Relaxed structures from a DFT study of interstitial Cl in amorphous In-Zn oxide (In:Zn = 2:1)

They can include metastable forms and reference structures, such as a clean host or a free molecule. Learned potentials proposed many of the starting structures, and made any amorphous part.

A periodic cell (ClIn48O96Zn24, charge -1), relaxed in r2SCAN:
169
Lattice="13.0295 0 0 0 13.0295 0 0 0 13.0295" pbc="T T T"
O 0.229 2.378 0.149
In 8.955 6.306 0.139
O 10.941 5.329 0.279
O 9.404 2.678 0.391
O 0.235 11.844 0.363
O 0.432 6.585 0.532
O 6.771 6.281 0.556
In 2.22 2.269 0.678
Zn 1.822 5.24 0.705
O 10.14 7.959 0.818
O 3.294 6.581 0.919
O 4.297 1.938 0.987
O 8.069 9.717 1.009
In 12.456 0.688 1.122
In 7.935 1.368 1.13
Zn 2.062 11.901 1.127
O 5.268 10.227 1.184
In 12.284 10.245 1.219
Zn 4.806 0.039 1.294
In 6.42 8.357 1.299
In 1.798 8.182 1.354
Cl 10.268 11.899 1.452
In 10.695 3.728 1.638
In 6.951 4.434 1.564
In 11.707 6.757 1.75
O 6.757 12.605 1.65
O 1.509 0.652 1.892
O 2.395 3.951 1.992
O 8.891 5.094 2.132
O 12.86 8.497 2.149
O 2.213 10.242 2.244
O 6.675 2.486 2.444
O 11.477 1.938 2.462
Zn 9.238 8.999 2.506
Zn 4.655 2.871 2.643
O 5.351 4.775 2.906
O 11.834 4.959 2.9
In 3.919 6.356 2.876
O 7.75 7.83 3.026
In 4.291 10.373 3.028
O 4.095 12.481 2.953
O 5.007 8.144 3.083
O 8.715 0.679 3.167
O 2.095 7.291 3.333
O 12.339 10.696 3.335
O 10.517 7.694 3.429
In 7.611 11.831 3.485
Zn 2.582 0.476 3.555
Zn 2.268 3.825 3.906
In 8.996 6.254 3.929
Zn 1.271 10.791 3.944
O 3.365 2.24 3.983
O 9.175 10.488 4.026
Zn 10.78 11.544 3.977
In 10.393 1.66 4.205
O 6.17 10.463 4.225
In 12.227 8.668 4.27
In 7.269 1.858 4.385
O 8.883 3.108 4.568
In 6.464 8.347 4.659
O 3.547 5.404 4.763
O 1.383 12.567 4.767
In 12.115 4.718 4.933
O 3.533 10.652 4.999
In 5.561 4.942 5.12
O 7.165 6.244 5.111
O 11.204 13.003 5.093
In 1.711 6.486 5.216
O 12.679 6.782 5.232
O 6.951 12.97 5.208
O 0.913 9.403 5.34
O 1.191 4.367 5.406
O 5.818 2.923 5.454
O 11.435 2.897 5.6
O 10.189 5.608 5.585
Zn 5.253 11.752 5.581
Zn 12.992 0.518 5.679
Zn 4.135 1.914 5.702
Zn 9.28 9.75 5.977
O 11.147 9.174 6.074
O 4.087 0.122 6.308
O 7.759 8.563 6.327
In 2.987 9.163 6.255
Zn 2.49 12.135 6.33
In 9.558 3.681 6.479
O 4.944 8.332 6.616
O 1.043 1.675 6.78
In 11.287 7.045 6.977
O 2.317 7.333 7.035
O 9.369 1.036 7.142
Zn 10.674 12.584 7.128
O 7.735 4.287 7.204
O 5.452 5.467 7.223
In 12.931 10.083 7.22
In 1.908 3.535 7.342
In 7.568 6.367 7.32
O 9.196 11.226 7.285
O 12.581 12.192 7.342
In 7.62 12.813 7.286
Zn 6.396 9.456 7.414
O 3.864 2.736 7.51
O 2.033 10.576 7.461
O 5.92 11.346 7.46
O 12.708 5.419 7.704
In 5.968 3.367 7.772
O 6.351 1.311 7.994
O 9.485 6.863 8.009
In 4.111 6.739 8.096
Zn 4.351 0.779 8.197
O 12.63 8.224 8.154
O 10.175 3.737 8.42
Zn 0.993 6.659 8.521
In 0.655 0.689 8.601
O 2.65 5.214 8.644
Zn 9.98 1.814 8.789
O 2.614 12.992 8.833
In 12.128 3.848 8.912
O 11.915 1.649 9.221
O 7.096 9.593 9.223
O 1.132 3.049 9.33
Zn 2.131 10.926 9.339
In 9.073 10.713 9.413
O 7.708 12.432 9.474
O 7.018 6.511 9.551
In 5.737 11.385 9.647
O 4.237 7.843 9.841
O 0.305 10.439 9.809
O 6.129 3.228 9.879
O 10.694 12.078 9.895
In 9.328 6.909 10.05
O 10.136 9.038 10.046
O 5.048 0.336 10.171
In 6.936 1.317 10.206
In 12.299 8.61 10.267
O 0.983 7.24 10.396
O 3.667 10.923 10.408
O 9.01 1.918 10.46
In 2.7 4.094 10.456
In 6.343 8.288 10.662
O 0.871 0.24 10.818
O 11.307 6.8 10.769
Zn 2.628 8.02 10.91
In 3.093 0.139 10.979
O 11.649 3.812 11.011
In 6.711 4.842 10.973
In 12.694 1.982 11.237
In 12.393 11.733 11.224
In 9.536 0.063 11.365
O 8.767 5.131 11.364
O 4.52 4.874 11.471
O 6.041 10.527 11.532
O 3.142 2.263 11.6
Zn 9.712 3.429 11.56
O 8.265 7.826 11.694
O 8.872 11.095 11.703
In 12.592 5.612 11.833
O 1.415 4.621 11.948
O 11.414 0.506 12.204
O 11.781 9.835 12.22
O 7.588 0.433 12.276
Zn 4.855 2.923 12.344
In 9.685 9.297 12.267
O 5.265 8.16 12.445
In 4.131 10.181 12.414
O 2.377 9.043 12.532
Zn 4.648 6.38 12.608
O 6.631 3.483 12.73
O 3.53 12.282 12.909
In 7.201 11.357 13.015

A periodic cell (ClIn48O96Zn24, charge -1), relaxed in HSE06:
169
Lattice="13.0295 0 0 0 13.0295 0 0 0 13.0295" pbc="T T T"
O 0.256 2.362 0.12
In 8.943 6.32 0.126
O 10.912 5.331 0.284
O 9.364 2.707 0.421
O 0.222 11.855 0.388
O 0.409 6.578 0.532
O 6.819 6.316 0.606
In 2.228 2.258 0.679
Zn 1.801 5.235 0.702
O 10.127 7.956 0.807
O 3.288 6.566 0.925
O 4.301 1.94 0.976
O 8.053 9.709 1.008
In 12.463 0.71 1.116
Zn 2.064 11.901 1.135
In 7.966 1.337 1.171
O 5.235 10.185 1.203
In 12.286 10.248 1.226
Zn 4.805 0.033 1.282
In 6.417 8.359 1.31
In 1.794 8.169 1.352
Cl 10.27 11.886 1.461
In 6.963 4.441 1.563
In 10.654 3.751 1.66
In 11.692 6.767 1.737
O 6.756 12.58 1.662
O 1.501 0.664 1.887
O 2.369 3.934 1.98
O 12.862 8.496 2.135
O 8.884 5.093 2.169
O 2.205 10.227 2.245
O 11.447 1.945 2.437
O 6.698 2.484 2.441
Zn 9.229 9.012 2.504
Zn 4.673 2.868 2.632
O 5.358 4.772 2.894
O 11.828 4.972 2.885
In 3.932 6.357 2.87
O 4.049 12.455 2.913
In 4.279 10.365 3.036
O 7.751 7.857 3.06
O 5.016 8.129 3.108
O 8.72 0.664 3.172
O 2.102 7.269 3.322
O 12.317 10.667 3.339
O 10.522 7.696 3.411
Zn 2.575 0.484 3.545
In 7.598 11.827 3.501
Zn 2.287 3.82 3.903
In 8.987 6.285 3.927
Zn 1.251 10.774 3.93
O 3.383 2.235 3.98
O 9.161 10.503 4.038
Zn 10.771 11.554 3.96
In 10.411 1.663 4.203
O 6.158 10.465 4.232
In 12.223 8.65 4.263
In 7.278 1.85 4.383
O 8.893 3.062 4.595
O 3.56 5.398 4.742
In 6.461 8.354 4.673
O 1.382 12.554 4.752
In 12.119 4.738 4.908
O 3.54 10.628 5.01
In 5.565 4.944 5.114
O 7.16 6.245 5.114
O 11.208 13.009 5.085
In 1.72 6.473 5.199
O 12.691 6.777 5.232
O 6.96 12.974 5.214
O 0.907 9.395 5.333
O 5.838 2.932 5.438
O 1.199 4.367 5.41
O 11.436 2.932 5.567
O 10.189 5.627 5.566
Zn 5.266 11.737 5.607
Zn 13.003 0.487 5.691
Zn 4.17 1.901 5.693
Zn 9.272 9.74 5.986
O 11.141 9.152 6.055
O 4.088 0.111 6.309
O 7.739 8.557 6.342
In 2.986 9.156 6.273
Zn 2.505 12.103 6.291
In 9.573 3.718 6.461
O 4.929 8.338 6.641
O 1.033 1.665 6.798
In 11.288 7.048 6.982
O 2.326 7.318 7.007
Zn 10.668 12.558 7.124
O 9.37 0.993 7.171
O 7.746 4.291 7.197
O 5.455 5.461 7.217
In 12.933 10.075 7.178
In 1.927 3.514 7.336
In 7.571 6.359 7.321
O 9.19 11.202 7.311
O 12.579 12.168 7.344
In 7.623 12.803 7.301
Zn 6.388 9.453 7.444
O 3.881 2.734 7.49
O 2.025 10.571 7.458
O 5.934 11.352 7.484
O 12.669 5.449 7.736
In 5.986 3.363 7.761
O 6.359 1.311 7.99
O 9.486 6.852 8.013
In 4.11 6.724 8.089
O 12.613 8.258 8.141
Zn 4.35 0.779 8.195
O 10.201 3.715 8.385
Zn 0.991 6.668 8.504
In 0.653 0.687 8.609
O 2.657 5.202 8.626
Zn 9.986 1.812 8.79
In 12.133 3.85 8.916
O 2.609 13.006 8.861
O 11.929 1.65 9.229
O 1.129 3.073 9.303
O 7.083 9.606 9.257
Zn 2.128 10.947 9.337
In 9.078 10.718 9.433
O 7.019 6.508 9.544
O 7.706 12.43 9.49
In 5.74 11.389 9.675
O 4.25 7.826 9.825
O 6.167 3.229 9.859
O 0.324 10.445 9.872
O 10.693 12.074 9.929
In 9.35 6.914 10.048
O 10.15 9.047 10.046
O 5.055 0.344 10.176
In 6.944 1.315 10.185
In 12.312 8.622 10.254
O 0.999 7.292 10.351
O 3.679 10.914 10.403
O 9.007 1.904 10.466
In 2.672 4.113 10.451
In 6.35 8.269 10.654
O 0.86 0.244 10.82
O 11.323 6.818 10.775
In 6.709 4.848 10.948
Zn 2.634 8.055 10.886
In 3.097 0.154 10.982
O 11.641 3.804 11.008
In 12.668 1.967 11.237
In 12.393 11.733 11.245
In 9.536 0.059 11.376
O 4.507 4.894 11.429
O 8.76 5.143 11.355
O 3.129 2.28 11.594
Zn 9.686 3.428 11.575
O 6.036 10.565 11.567
O 8.284 7.829 11.667
O 8.882 11.087 11.714
In 12.554 5.6 11.85
O 1.395 4.666 11.922
O 11.403 0.51 12.222
O 11.774 9.848 12.242
O 7.624 0.431 12.315
Zn 4.838 2.957 12.339
In 9.698 9.291 12.255
O 5.292 8.149 12.429
In 4.141 10.186 12.418
O 2.416 9.024 12.549
Zn 4.607 6.395 12.582
O 6.596 3.565 12.721
O 3.517 12.282 12.894
In 7.228 11.357 13.023

A periodic cell (In48O96Zn24), relaxed in r2SCAN:
168
Lattice="13.0295 0 0 0 13.0295 0 0 0 13.0295" pbc="T T T"
O 0.435 11.785 0.086
O 0.183 2.277 0.227
In 9.012 6.301 0.151
O 10.998 5.378 0.325
O 9.429 2.713 0.403
O 6.875 6.269 0.567
O 0.42 6.753 0.611
In 2.178 2.253 0.748
Zn 1.742 5.297 0.782
O 10.172 7.994 0.825
O 3.245 6.607 0.939
O 4.275 1.951 1.035
O 8.124 9.771 1.018
In 12.357 10.306 0.995
In 8.021 1.339 1.131
O 5.355 10.222 1.139
Zn 2.114 11.888 1.066
In 12.446 0.54 1.224
Zn 4.822 0.064 1.329
In 6.497 8.319 1.259
In 1.797 8.26 1.437
In 10.776 3.74 1.647
In 7.007 4.416 1.567
O 6.785 12.621 1.65
In 11.723 6.841 1.807
O 1.543 0.569 1.922
O 2.303 3.965 2.014
O 11.498 11.841 2.042
O 8.948 5.069 2.162
O 12.801 8.8 2.307
O 2.276 10.273 2.254
O 11.523 1.981 2.499
O 6.769 2.445 2.459
Zn 9.289 9.016 2.49
Zn 4.729 2.846 2.679
O 5.379 4.752 2.889
O 11.903 5.011 2.919
In 3.938 6.351 2.86
O 7.811 7.833 3.008
O 5.067 8.12 3.036
In 4.393 10.329 2.974
O 4.204 12.453 3.022
O 8.923 0.491 3.119
O 2.112 7.333 3.368
O 10.543 7.687 3.455
In 7.574 11.792 3.456
Zn 2.643 0.436 3.575
Zn 10.513 11.908 3.617
Zn 2.28 3.806 3.92
In 9.012 6.24 3.934
O 9.232 10.505 3.939
O 3.389 2.229 3.975
Zn 1.676 10.741 4.099
In 10.502 1.704 4.258
O 6.189 10.435 4.254
In 7.338 1.823 4.396
In 12.193 8.599 4.39
O 8.938 3.062 4.575
In 6.51 8.322 4.627
O 3.577 5.405 4.737
O 1.471 12.533 4.82
O 3.55 10.48 4.916
In 12.153 4.734 4.952
In 5.583 4.919 5.114
O 7.164 6.247 5.095
O 11.24 12.952 5.056
In 1.772 6.485 5.244
O 6.975 12.959 5.172
O 12.735 6.772 5.304
O 0.75 9.563 5.305
O 5.857 2.902 5.422
O 1.232 4.368 5.443
Zn 5.207 11.744 5.543
O 10.211 5.614 5.586
Zn 13.018 0.432 5.665
Zn 4.183 1.903 5.685
O 11.478 2.936 5.681
Zn 9.293 9.794 5.908
O 11.101 9.131 6.128
O 4.109 0.112 6.296
O 7.793 8.575 6.284
In 3.117 9.192 6.402
In 9.576 3.705 6.497
Zn 2.389 12.385 6.605
O 5.001 8.307 6.728
O 1.113 1.597 6.756
In 11.264 7.022 7.036
O 9.374 1.043 7.112
O 7.726 4.301 7.142
O 2.341 7.364 7.054
Zn 10.665 12.576 7.064
O 5.44 5.458 7.22
O 9.175 11.238 7.248
In 1.931 3.512 7.339
In 7.537 6.377 7.315
In 12.916 10.116 7.262
In 7.615 12.819 7.271
Zn 6.471 9.476 7.395
O 2.037 10.592 7.45
O 5.914 11.346 7.436
O 12.576 12.225 7.357
O 3.891 2.734 7.491
In 5.986 3.38 7.783
O 12.671 5.429 7.76
O 6.375 1.327 7.993
O 9.445 6.832 8.024
O 12.644 8.218 8.148
Zn 4.38 0.805 8.196
In 4.124 6.714 8.164
O 10.15 3.745 8.453
Zn 0.993 6.654 8.535
In 0.616 0.772 8.631
O 2.633 5.223 8.679
O 2.584 12.985 8.745
Zn 9.955 1.812 8.773
In 12.101 3.862 8.974
O 7.105 9.6 9.22
O 11.87 1.671 9.296
O 1.123 3.053 9.286
Zn 2.118 10.928 9.34
In 9.066 10.716 9.379
O 7.7 12.436 9.472
O 6.968 6.511 9.569
In 5.732 11.395 9.624
O 0.281 10.432 9.724
O 6.149 3.254 9.883
O 4.187 7.852 9.895
O 10.68 12.082 9.853
O 10.094 9.029 10.008
O 5.023 0.354 10.139
In 9.28 6.897 10.058
In 6.924 1.334 10.218
In 12.249 8.607 10.232
O 0.929 7.232 10.431
O 3.644 10.966 10.413
O 9.004 1.918 10.46
In 2.63 4.093 10.502
In 6.332 8.299 10.662
O 0.866 0.297 10.768
O 11.256 6.816 10.794
Zn 2.559 8.036 10.943
In 3.082 0.15 10.981
In 6.684 4.857 11.029
O 11.647 3.82 11.072
In 12.407 11.75 11.137
In 9.52 0.054 11.329
In 12.586 1.935 11.341
O 8.76 5.136 11.377
O 4.467 4.871 11.483
O 6.04 10.509 11.499
O 3.101 2.266 11.639
Zn 9.691 3.431 11.555
O 8.249 7.832 11.711
O 8.882 11.117 11.736
In 12.577 5.676 11.856
O 1.365 4.661 12.018
O 11.736 9.84 12.107
In 9.658 9.296 12.248
O 7.578 0.441 12.275
O 11.364 0.39 12.281
Zn 4.81 2.938 12.394
In 4.144 10.181 12.402
Zn 4.49 6.426 12.535
O 5.276 8.133 12.462
O 2.386 9.061 12.57
O 6.597 3.487 12.745
O 3.622 12.296 12.907
In 7.176 11.362 13.002
